Relaxed structures: I41/amd Sn(100) on P6/mmm ThIr5(11-21)

5 cells of Sn(100) on 2 of ThIr5(11-21), with [011] along [1-213]; the film is strained by +3.1% and −3.1% in the plane and +0.0% along its normal. The learned potential PET-MAD placed the film on the substrate, for up to three pairs of terminations. DFT then relaxed up to 6 Å on each side of the interface, with the rest of the substrate held and the rest of the film rigid, and the same atoms of each slab alone.

The strained slab of I41/amd Sn(100) alone (Sn40), relaxed in r2SCAN+rVV10:
40
Lattice="6.831 0 0 -1.4136 13.5886 0 0 0 22.4" pbc="T T F"
Sn 0.929 1.091 6.81
Sn 6.113 3.811 6.81
Sn 4.463 6.53 6.806
Sn 2.813 9.245 6.807
Sn 1.163 11.96 6.808
Sn 3.549 2.413 7.047
Sn 1.901 5.132 7.05
Sn 3.782 13.283 7.049
Sn 0.251 7.849 7.051
Sn 5.431 10.566 7.051
Sn 0.405 1.84 9.649
Sn 5.588 4.558 9.648
Sn 3.939 7.275 9.646
Sn 2.289 9.992 9.646
Sn 0.64 12.709 9.647
Sn 4.332 1.05 9.709
Sn 2.684 3.768 9.709
Sn 1.036 6.485 9.71
Sn -0.614 9.202 9.71
Sn 4.567 11.92 9.71
Sn 0.84 1.236 12.636
Sn 3.784 1.919 12.633
Sn 6.022 3.954 12.636
Sn 2.135 4.637 12.633
Sn 4.373 6.672 12.636
Sn 0.486 7.355 12.633
Sn 2.724 9.39 12.636
Sn 5.668 10.072 12.633
Sn 1.075 12.107 12.636
Sn 4.019 12.79 12.633
Sn 4.24 1.258 15.517
Sn 0.379 1.877 15.527
Sn 2.591 3.976 15.517
Sn 5.561 4.595 15.527
Sn 0.942 6.694 15.517
Sn 3.912 7.313 15.527
Sn -0.707 9.412 15.517
Sn 2.263 10.031 15.527
Sn 4.475 12.129 15.517
Sn 0.614 12.748 15.527

The interface (Ir60Sn40Th12), relaxed in r2SCAN+rVV10:
112
Lattice="6.831 0 0 -1.4136 13.5886 0 0 0 35.84" pbc="T T F"
Ir 5.395 3.248 6.65
Ir 4.688 10.042 6.65
Ir 3.439 1.078 6.656
Ir 2.732 7.872 6.656
Ir 0.764 2.121 6.969
Ir 4.089 5.803 6.966
Ir 0.057 8.915 6.969
Ir 3.382 12.597 6.966
Th 0.394 5.787 7.079
Th -0.312 12.582 7.079
Ir 2.969 3.479 7.537
Ir 2.262 10.273 7.537
Ir 2.276 1.252 8.974
Th 5.327 1.352 8.994
Ir 5.116 4.397 8.973
Ir 1.57 8.046 8.974
Th 4.62 8.146 8.994
Ir 4.41 11.192 8.973
Ir 0.857 3.571 9.145
Ir 2.659 5.57 9.149
Ir 0.15 10.365 9.145
Ir 1.952 12.364 9.149
Ir 0.15 6.021 10.028
Ir -0.557 12.815 10.028
Ir 0.61 1.621 11.056
Ir 4.568 6.011 11.053
Ir -0.097 8.415 11.056
Ir 3.861 12.805 11.053
Ir 2.876 0.262 11.358
Ir 6.164 3.907 11.36
Ir 2.169 7.057 11.358
Ir 5.457 10.702 11.36
Th 2.732 3.684 11.472
Th 2.025 10.479 11.472
Ir 5.143 1.522 12.389
Ir 4.436 8.316 12.389
Ir 2.748 1.628 13.516
Ir 0.353 2.76 13.516
Ir 4.79 3.893 13.516
Th 0 6.157 13.516
Ir 3.416 6.157 13.516
Ir 2.041 8.422 13.516
Ir -0.353 9.554 13.516
Ir 4.083 10.687 13.516
Th -0.707 12.952 13.516
Ir 2.709 12.952 13.516
Ir 2.389 4.003 14.636
Ir 1.661 10.823 14.621
Ir 1.335 13.293 15.637
Ir -0.053 4.158 15.674
Ir 2 6.412 15.683
Ir -0.789 10.886 15.692
Th 4.965 1.746 15.814
Th 4.221 8.458 15.778
Ir 0.585 8.654 15.801
Ir 3.719 12.106 15.811
Ir 1.285 1.886 15.87
Ir 4.382 5.262 15.885
Ir -0.99 13.213 16.899
Ir -0.373 6.497 16.957
Th 1.584 11.028 17.563
Th 2.143 4.189 17.671
Ir 1.823 7.677 17.884
Ir 2.55 0.832 17.952
Ir 5.649 4.183 17.974
Ir 4.796 10.949 17.978
Ir 3.539 13.358 18.24
Ir -0.533 8.811 18.321
Ir 4.173 6.34 18.428
Ir 0.157 1.916 18.49
Ir 4.348 2.254 19.09
Ir 3.662 8.91 19.128
Sn -0.807 12.785 19.544
Sn 0.278 4.486 20.39
Sn 2.188 6.791 20.391
Sn 1.091 9.646 20.373
Sn 2.06 12.828 20.436
Sn 2.076 2.076 20.482
Sn 4.207 4.508 20.49
Sn 5.577 7.462 20.454
Sn 4.269 10.743 20.865
Sn 5.84 1.236 20.979
Sn 2.006 7.564 23.335
Sn 0.439 10.28 23.284
Sn 2.175 1.419 23.393
Sn 0.606 4.109 23.364
Sn 3.581 4.926 23.381
Sn 5.897 6.828 23.413
Sn 2.528 12.413 23.402
Sn -1.281 12.832 23.375
Sn 4.319 9.452 23.538
Sn 5.057 2.311 23.618
Sn 5.73 1.476 26.349
Sn 1.843 2.159 26.346
Sn 4.081 4.194 26.349
Sn 0.194 4.876 26.346
Sn 2.432 6.911 26.349
Sn 5.376 7.594 26.346
Sn 0.783 9.629 26.349
Sn 3.727 10.312 26.346
Sn -0.866 12.347 26.349
Sn 2.079 13.03 26.346
Sn 2.299 1.498 29.229
Sn 5.269 2.117 29.239
Sn 0.65 4.215 29.229
Sn 3.62 4.835 29.239
Sn 5.832 6.933 29.229
Sn 1.971 7.552 29.239
Sn 4.183 9.651 29.229
Sn 0.322 10.27 29.239
Sn 2.534 12.369 29.229
Sn -1.327 12.988 29.239
